Relaxed structures from a DFT study of La on Zr's site in a stack of monoclinic ZrO2(010) between TiN(001) electrodes with 5.5 more O per nm²

They can include metastable forms and reference structures, such as a clean host or a free molecule. Learned potentials proposed many of the starting structures, and made any amorphous part.

A periodic cell (LaN60O124Ti60Zr55), relaxed in r2SCAN:
300
Lattice="10.6607 0 0 3.6445 10.1684 0 0.5174 -0.2549 30.6042" pbc="T T T"
Ti 5.846 7.704 0.001
N 11.259 2.261 0.117
N 11.971 6.4 0.141
Ti 9.888 6.66 0.052
N 6.139 9.847 0.107
N 8.944 0.41 0.196
N 4.854 1.313 0.151
N 7.228 3.036 0.155
N 3.066 3.891 0.194
N 9.583 4.697 0.25
N 5.422 5.625 0.191
N 7.855 7.242 0.228
N 3.696 8.131 0.196
N 10.239 8.941 0.225
Ti 11.339 2.153 2.126
N 0.38 0.082 2.214
Ti 8.992 0.495 2.189
N 6.897 0.92 2.19
Ti 4.815 1.348 2.175
N 2.75 1.763 2.194
N 9.277 2.589 2.195
Ti 7.22 3.018 2.211
N 5.134 3.466 2.169
Ti 3.054 3.832 2.216
N 11.67 4.29 2.17
Ti 9.598 4.669 2.25
N 7.515 5.143 2.22
N 3.383 6.02 2.183
Ti 11.988 6.415 2.243
N 9.917 6.821 2.212
N 5.777 7.72 2.191
Ti 3.701 8.188 2.206
N 12.295 8.535 2.193
N 8.164 9.387 2.164
Ti 6.07 9.885 2.167
Ti 5.437 5.582 2.254
Ti 7.851 7.254 2.266
Ti 10.245 8.979 2.256
N 8.968 0.496 4.339
Ti 6.904 0.919 4.332
N 4.824 1.339 4.308
Ti 2.754 1.752 4.323
N 11.356 2.181 4.313
Ti 9.294 2.594 4.333
N 7.218 3.032 4.318
Ti 5.134 3.452 4.32
N 3.073 3.878 4.321
Ti 11.683 4.273 4.299
N 9.603 4.71 4.342
Ti 7.524 5.139 4.336
N 5.456 5.588 4.33
Ti 3.385 6.011 4.299
N 11.983 6.413 4.326
Ti 9.914 6.828 4.336
N 7.84 7.27 4.348
Ti 5.768 7.722 4.308
N 3.702 8.133 4.339
Ti 12.297 8.552 4.346
N 10.225 8.961 4.334
Ti 8.154 9.402 4.282
N 6.085 9.823 4.312
Ti 0.369 0.09 4.361
Ti 4.816 1.306 6.433
N 2.769 1.759 6.433
Ti 7.243 3.024 6.417
N 5.157 3.462 6.438
Ti 3.066 3.887 6.442
Ti 9.616 4.673 6.438
N 7.534 5.154 6.448
Ti 5.443 5.619 6.419
Ti 12.007 6.388 6.419
Ti 7.82 7.306 6.433
Ti 3.715 8.103 6.448
Ti 10.193 8.984 6.425
N 8.147 9.392 6.431
N 0.358 0.077 6.491
Ti 8.969 0.534 6.453
N 6.9 0.918 6.464
Ti 11.366 2.202 6.491
N 9.3 2.599 6.472
N 11.68 4.295 6.478
N 3.39 6.009 6.469
N 9.908 6.828 6.477
N 5.763 7.711 6.472
N 12.292 8.552 6.472
Ti 6.095 9.814 6.476
N 4.874 1.408 8.401
N 3.139 3.866 8.423
N 5.487 5.568 8.415
N 11.973 6.46 8.409
N 10.197 8.951 8.44
N 5.991 9.822 8.433
N 11.414 2.16 8.462
N 7.23 3.032 8.487
N 9.586 4.683 8.456
N 7.856 7.274 8.499
N 8.948 0.544 8.581
Ti 5.176 3.474 8.581
Ti 9.934 6.74 8.646
N 3.686 8.11 8.563
Ti 0.337 0.137 8.744
Ti 6.908 0.959 8.681
Ti 7.473 5.173 8.73
Ti 12.252 8.495 8.674
Ti 5.738 7.745 8.832
Ti 3.367 6 8.925
Ti 2.908 1.638 9.025
Ti 9.336 2.707 9.036
Ti 11.784 4.26 8.985
Ti 8.277 9.232 9.064
O 3.717 0.422 10.292
O 2.114 5.184 10.342
O 6.817 0.828 10.546
O 5.104 3.403 10.51
O 10.706 3.56 10.471
O 7.472 5.068 10.532
O 10.131 6.249 10.49
O 12.001 8.57 10.507
O 10.798 0.51 10.6
O 2.497 2.54 10.64
O 4.351 6.123 10.571
O 6.095 8.142 10.552
O 8.896 8.645 10.693
O 8.583 2.55 10.849
Zr 8.843 0.253 11.469
Zr 3.558 4.424 11.574
Zr 9.145 4.624 11.567
Zr 6.451 2.514 11.84
Zr 11.602 2.165 11.967
Zr 10.606 7.533 11.991
Zr 7.794 9.776 12.015
Zr 5.225 7.206 12.164
O 5.044 1.19 12.9
O 7.671 1.215 12.943
O 3.654 6.057 12.927
O 9.122 6.171 12.872
O 12.096 8.82 12.921
O 10.156 1.084 12.956
O 2.272 0.916 13.056
O 2.297 3.544 13.062
O 5.001 3.634 13.108
O 10.392 3.618 13.089
O 7.689 3.717 13.079
O 9.262 8.626 13.122
O 4.146 8.581 13.168
O 6.699 8.55 13.187
O 11.645 6.311 13.322
O 6.371 6.122 13.406
Zr 13.282 7.429 14.118
Zr 3.618 2.266 14.162
Zr 9.016 2.348 14.172
Zr 8.015 7.251 14.245
Zr 6.24 4.494 14.649
Zr 11.595 4.634 14.611
Zr 5.362 9.594 14.598
La 10.573 9.866 14.56
O 3.552 0.504 15.227
O 2.564 5.677 15.347
O 8.911 0.708 15.38
O 7.899 5.585 15.409
O 7.464 3.088 15.72
O 2.171 3.155 15.681
O 4.808 3.154 15.676
O 10.193 3.256 15.676
O 3.922 8.29 15.676
O 9.137 8.191 15.79
O 11.982 8.247 15.754
O 6.53 8.264 15.763
O 0.881 0.592 16.049
O 10.589 5.706 16.04
O 5.262 5.635 16.073
O 6.096 0.547 16.429
Zr 3.544 4.585 16.769
Zr 8.918 4.571 16.837
Zr 13.363 9.668 16.764
Zr 7.982 9.662 16.86
Zr 11.529 2.295 17.224
Zr 5.294 7.37 17.233
Zr 10.644 7.431 17.2
Zr 6.15 2.319 17.299
O 9.778 1.245 17.925
O 4.314 1.283 17.933
O 3.567 6.31 17.913
O 8.942 6.283 17.966
O 2.261 3.701 18.256
O 7.617 3.701 18.3
O 10.289 3.697 18.349
O 6.731 8.766 18.316
O 12.067 8.819 18.284
O 4.922 3.725 18.377
O 4.081 8.779 18.351
O 9.392 8.772 18.401
O 1.725 1.244 18.746
O 6.249 6.304 18.712
O 11.577 6.335 18.698
O 7.051 1.29 18.831
Zr 3.474 2.324 19.424
Zr 8.849 2.29 19.406
Zr 7.988 7.37 19.41
Zr 13.303 7.403 19.382
Zr 11.54 4.612 19.825
Zr 5.355 9.665 19.85
Zr 6.218 4.587 19.855
Zr 10.687 9.669 19.85
O 3.451 0.576 20.549
O 8.8 0.57 20.543
O 2.628 5.666 20.523
O 7.949 5.657 20.558
O 4.776 3.189 20.91
O 10.1 3.199 20.889
O 3.928 8.274 20.892
O 9.255 8.265 20.916
O 2.101 3.219 20.962
O 7.448 3.208 21.004
O 6.59 8.272 20.971
O 11.925 8.273 20.955
O 0.775 0.579 21.317
O 5.288 5.656 21.33
O 10.609 5.66 21.317
O 6.133 0.554 21.355
Zr 3.552 4.592 22.007
Zr 8.885 4.576 22.027
Zr 8.021 9.662 22.01
Zr 13.367 9.669 22.002
Zr 6.17 2.312 22.449
Zr 11.491 2.328 22.435
Zr 10.644 7.391 22.434
Zr 5.327 7.384 22.458
O 4.463 1.206 23.165
O 9.779 1.217 23.2
O 3.597 6.3 23.166
O 8.922 6.306 23.169
O 2.29 3.716 23.508
O 4.072 8.763 23.544
O 6.744 8.764 23.507
O 12.073 8.79 23.486
O 4.962 3.692 23.576
O 7.641 3.703 23.571
O 10.295 3.71 23.552
O 9.409 8.766 23.562
O 1.803 1.231 23.832
O 7.135 1.264 23.913
O 6.25 6.289 23.944
O 11.616 6.305 23.893
Zr 3.508 2.298 24.587
Zr 8.878 2.319 24.649
Zr 7.957 7.358 24.614
Zr 13.29 7.369 24.594
Zr 5.299 9.72 25.018
Zr 10.661 9.705 24.975
Zr 6.263 4.554 25.104
Zr 11.59 4.611 25.075
O 3.318 0.608 25.758
O 7.904 5.713 25.848
O 8.622 0.697 25.902
O 2.604 5.68 25.892
O 4.821 3.123 26.098
O 2.178 3.168 26.147
O 10.207 3.27 26.065
O 3.827 8.297 26.065
O 9.179 8.276 26.11
O 11.875 8.381 26.099
O 6.474 8.335 26.195
O 5.86 0.526 26.349
O 11.23 0.666 26.321
O 7.517 3.237 26.326
O 10.554 5.834 26.41
O 5.185 5.601 26.474
Zr 7.875 9.645 27.214
Zr 13.3 9.675 27.243
Zr 3.597 4.423 27.268
Zr 9.065 4.666 27.265
Zr 6.214 2.103 27.548
Zr 5.112 7.335 27.52
Zr 11.551 2.253 27.628
Zr 10.577 7.635 27.583
O 4.426 1.134 28.388
O 4.194 8.923 28.477
O 10.026 3.313 28.586
O 2.056 3.788 28.637
O 12.257 8.373 28.642
O 2.082 0.806 28.669
O 7.442 0.949 28.688
O 10.211 0.982 28.705
O 5.302 3.506 28.714
O 3.896 5.987 28.673
O 9.148 8.791 28.678
O 7.773 4.847 28.775
O 10.15 6.161 28.825
O 6.577 7.619 28.791
Ti 0.767 -0.112 29.953
Ti 3.369 1.239 30.043
Ti 9.803 2.402 30.252
Ti 7.399 0.759 30.481
Ti 12.306 4.012 30.512
Ti 7.976 4.892 30.527
Ti 12.69 8.298 30.53
Ti 5.538 3.337 30.566
Ti 3.901 5.89 30.567
Ti 8.82 9.016 30.573

A periodic cell (LaN60O124Ti60Zr55), relaxed in HSE06:
300
Lattice="10.6607 0 0 3.6445 10.1684 0 0.5174 -0.2549 30.6042" pbc="T T T"
Ti 5.83 7.68 0.035
N 11.184 2.305 0.146
Ti 9.881 6.653 0.072
N 6.167 9.85 0.109
N 8.927 0.411 0.201
N 4.861 1.312 0.172
N 7.219 3.047 0.184
N 3.054 3.921 0.212
N 5.404 5.633 0.202
N 11.961 6.406 0.161
N 7.856 7.242 0.243
N 3.683 8.13 0.22
N 10.233 8.939 0.234
N 9.559 4.705 0.265
Ti 11.3 2.168 2.14
N 0.379 0.077 2.229
Ti 8.962 0.515 2.208
N 6.879 0.939 2.193
Ti 4.826 1.351 2.173
N 2.743 1.761 2.2
N 9.252 2.612 2.206
Ti 7.226 3.023 2.234
N 5.121 3.473 2.176
N 11.654 4.307 2.165
N 7.504 5.149 2.231
N 3.363 6.046 2.184
N 9.915 6.817 2.223
N 5.756 7.737 2.197
Ti 3.688 8.236 2.183
N 12.294 8.536 2.197
N 8.147 9.399 2.164
Ti 6.084 9.915 2.178
Ti 3.012 3.81 2.251
Ti 9.61 4.658 2.283
Ti 5.398 5.594 2.297
Ti 11.985 6.417 2.267
Ti 7.855 7.253 2.302
Ti 10.22 8.995 2.285
N 8.955 0.501 4.328
Ti 6.912 0.9 4.341
N 4.81 1.346 4.31
Ti 2.733 1.775 4.329
N 11.35 2.18 4.312
Ti 9.29 2.563 4.344
N 7.198 3.044 4.321
Ti 5.104 3.5 4.315
N 3.069 3.881 4.325
Ti 11.692 4.244 4.299
N 9.588 4.722 4.343
Ti 7.487 5.183 4.329
N 5.449 5.599 4.343
Ti 3.401 5.99 4.289
N 11.968 6.422 4.328
Ti 9.881 6.87 4.334
Ti 5.776 7.697 4.299
N 3.689 8.14 4.343
Ti 12.265 8.598 4.344
N 10.218 8.968 4.344
Ti 8.172 9.373 4.283
N 6.073 9.829 4.311
Ti 0.333 0.129 4.363
N 7.829 7.28 4.359
Ti 8.943 0.551 6.416
Ti 4.809 1.303 6.447
N 2.764 1.757 6.409
Ti 7.246 3.046 6.395
N 5.154 3.472 6.428
Ti 3.04 3.891 6.414
Ti 9.633 4.674 6.401
N 7.53 5.148 6.443
Ti 5.413 5.644 6.391
Ti 12.014 6.377 6.395
Ti 7.814 7.312 6.418
Ti 10.163 8.985 6.409
N 8.132 9.406 6.433
N 0.339 0.083 6.466
N 6.88 0.937 6.471
Ti 11.343 2.228 6.456
N 9.281 2.614 6.475
N 11.671 4.302 6.484
N 3.378 6.025 6.462
N 9.908 6.82 6.467
N 5.746 7.73 6.476
Ti 3.71 8.091 6.458
N 12.291 8.552 6.463
Ti 6.1 9.818 6.487
N 4.857 1.466 8.382
N 11.389 2.165 8.437
N 3.135 3.865 8.399
N 9.594 4.691 8.439
N 5.465 5.592 8.412
N 11.971 6.457 8.401
N 10.202 8.934 8.431
N 5.928 9.865 8.418
N 7.215 3.044 8.47
N 7.867 7.269 8.492
N 3.673 8.102 8.529
N 8.928 0.567 8.558
Ti 5.151 3.513 8.565
Ti 9.962 6.667 8.638
Ti 0.304 0.206 8.715
Ti 6.924 1.017 8.663
Ti 7.467 5.169 8.708
Ti 12.241 8.489 8.658
Ti 5.696 7.733 8.806
Ti 3.357 5.978 8.918
Ti 2.945 1.577 9.034
Ti 9.313 2.724 9.007
Ti 11.781 4.229 8.955
Ti 8.352 9.128 9.074
O 3.777 0.331 10.243
O 2.125 5.113 10.316
O 6.81 0.85 10.521
O 5.103 3.423 10.504
O 10.702 3.547 10.454
O 7.508 5.074 10.497
O 10.16 6.23 10.491
O 6.057 8.105 10.513
O 12.002 8.593 10.479
O 10.764 0.523 10.573
O 2.502 2.447 10.627
O 4.307 6.129 10.58
O 8.936 8.592 10.713
O 8.564 2.567 10.834
Zr 8.824 0.27 11.447
Zr 3.567 4.434 11.579
Zr 9.154 4.615 11.555
Zr 6.45 2.516 11.831
Zr 11.6 2.158 11.95
Zr 10.608 7.523 11.986
Zr 7.83 9.763 12.004
Zr 5.224 7.207 12.16
O 10.129 1.103 12.918
O 5.016 1.194 12.874
O 7.653 1.21 12.938
O 3.671 6.054 12.934
O 9.128 6.177 12.854
O 12.102 8.803 12.899
O 2.305 3.535 13.046
O 2.245 0.925 13.085
O 5.01 3.627 13.109
O 10.397 3.615 13.086
O 7.691 3.71 13.071
O 9.273 8.627 13.126
O 4.164 8.561 13.19
O 6.714 8.558 13.166
O 11.656 6.311 13.332
O 6.378 6.132 13.405
Zr 13.29 7.417 14.119
Zr 3.613 2.26 14.157
Zr 9.014 2.345 14.159
Zr 8.021 7.247 14.233
Zr 6.243 4.502 14.646
Zr 11.597 4.632 14.609
Zr 5.376 9.593 14.606
La 10.609 9.838 14.563
O 3.533 0.516 15.246
O 2.562 5.675 15.35
O 8.917 0.715 15.382
O 7.902 5.593 15.403
O 7.46 3.113 15.722
O 2.165 3.167 15.678
O 4.799 3.17 15.673
O 10.185 3.26 15.667
O 3.929 8.296 15.685
O 9.146 8.196 15.788
O 6.539 8.269 15.76
O 11.997 8.251 15.759
O 0.873 0.593 16.042
O 10.589 5.7 16.038
O 5.262 5.638 16.071
O 6.063 0.579 16.371
Zr 3.551 4.59 16.765
Zr 8.923 4.573 16.829
Zr 13.38 9.673 16.761
Zr 8 9.665 16.852
Zr 11.534 2.29 17.221
Zr 5.305 7.367 17.232
Zr 10.654 7.418 17.202
Zr 6.154 2.317 17.297
O 9.808 1.236 17.938
O 3.593 6.303 17.924
O 4.359 1.262 17.972
O 8.963 6.278 17.971
O 2.277 3.686 18.254
O 7.633 3.69 18.301
O 10.302 3.687 18.342
O 6.753 8.757 18.314
O 12.088 8.803 18.284
O 4.938 3.712 18.377
O 4.101 8.765 18.353
O 9.417 8.761 18.392
O 1.757 1.234 18.725
O 6.273 6.3 18.704
O 11.602 6.326 18.688
O 7.092 1.269 18.79
Zr 3.481 2.317 19.421
Zr 8.856 2.283 19.397
Zr 7.998 7.365 19.404
Zr 13.313 7.397 19.378
Zr 11.547 4.611 19.822
Zr 5.368 9.668 19.848
Zr 10.699 9.672 19.846
Zr 6.225 4.593 19.855
O 2.617 5.669 20.534
O 3.435 0.582 20.568
O 8.788 0.576 20.555
O 7.941 5.661 20.565
O 4.772 3.202 20.912
O 10.098 3.206 20.884
O 3.93 8.284 20.892
O 9.257 8.275 20.91
O 2.097 3.228 20.959
O 7.442 3.217 21.001
O 6.591 8.283 20.972
O 11.925 8.283 20.952
O 0.765 0.585 21.298
O 6.115 0.565 21.327
O 5.278 5.661 21.32
O 10.599 5.661 21.302
Zr 3.555 4.596 22.003
Zr 8.89 4.572 22.018
Zr 8.031 9.666 22.006
Zr 13.379 9.673 21.996
Zr 6.169 2.307 22.448
Zr 11.497 2.32 22.433
Zr 10.652 7.383 22.425
Zr 5.333 7.381 22.457
O 4.479 1.204 23.171
O 9.799 1.214 23.199
O 3.615 6.296 23.171
O 8.943 6.296 23.167
O 2.298 3.705 23.505
O 10.304 3.698 23.545
O 6.766 8.745 23.51
O 4.093 8.756 23.545
O 9.432 8.755 23.549
O 12.095 8.773 23.481
O 4.972 3.678 23.581
O 7.647 3.692 23.571
O 1.817 1.224 23.826
O 7.157 1.248 23.888
O 6.268 6.282 23.936
O 11.628 6.302 23.89
Zr 3.506 2.296 24.585
Zr 8.88 2.31 24.636
Zr 7.974 7.337 24.599
Zr 13.301 7.361 24.59
Zr 5.32 9.719 25.023
Zr 10.689 9.697 24.962
Zr 6.26 4.56 25.109
Zr 11.581 4.614 25.076
O 3.329 0.608 25.751
O 7.901 5.706 25.844
O 8.64 0.685 25.881
O 2.592 5.68 25.889
O 4.798 3.137 26.108
O 2.162 3.179 26.149
O 10.188 3.27 26.058
O 3.841 8.292 26.063
O 9.213 8.265 26.088
O 11.891 8.38 26.1
O 6.493 8.342 26.219
O 5.886 0.526 26.333
O 11.254 0.657 26.328
O 7.495 3.238 26.333
O 10.545 5.814 26.425
O 5.179 5.605 26.478
Zr 7.937 9.625 27.163
Zr 13.322 9.666 27.223
Zr 3.579 4.442 27.274
Zr 9.052 4.652 27.266
Zr 5.114 7.33 27.538
Zr 6.179 2.113 27.55
Zr 11.551 2.26 27.631
Zr 10.598 7.625 27.594
O 4.426 1.066 28.392
O 4.202 8.939 28.483
O 10.042 3.327 28.589
O 2.056 3.794 28.645
O 12.255 8.399 28.646
O 2.044 0.878 28.728
O 7.397 1.007 28.719
O 10.191 0.981 28.684
O 5.276 3.479 28.737
O 3.896 5.991 28.68
O 9.143 8.751 28.666
O 7.813 4.845 28.807
O 6.536 7.574 28.836
O 10.196 6.178 28.852
Ti 0.7 -0.052 29.908
Ti 3.42 1.172 30.046
Ti 9.797 2.502 30.278
Ti 7.386 0.812 30.493
Ti 12.329 4.018 30.523
Ti 5.513 3.393 30.593
Ti 7.955 4.919 30.562
Ti 3.888 5.901 30.589
Ti 12.651 8.315 30.551
Ti 8.827 8.956 30.577
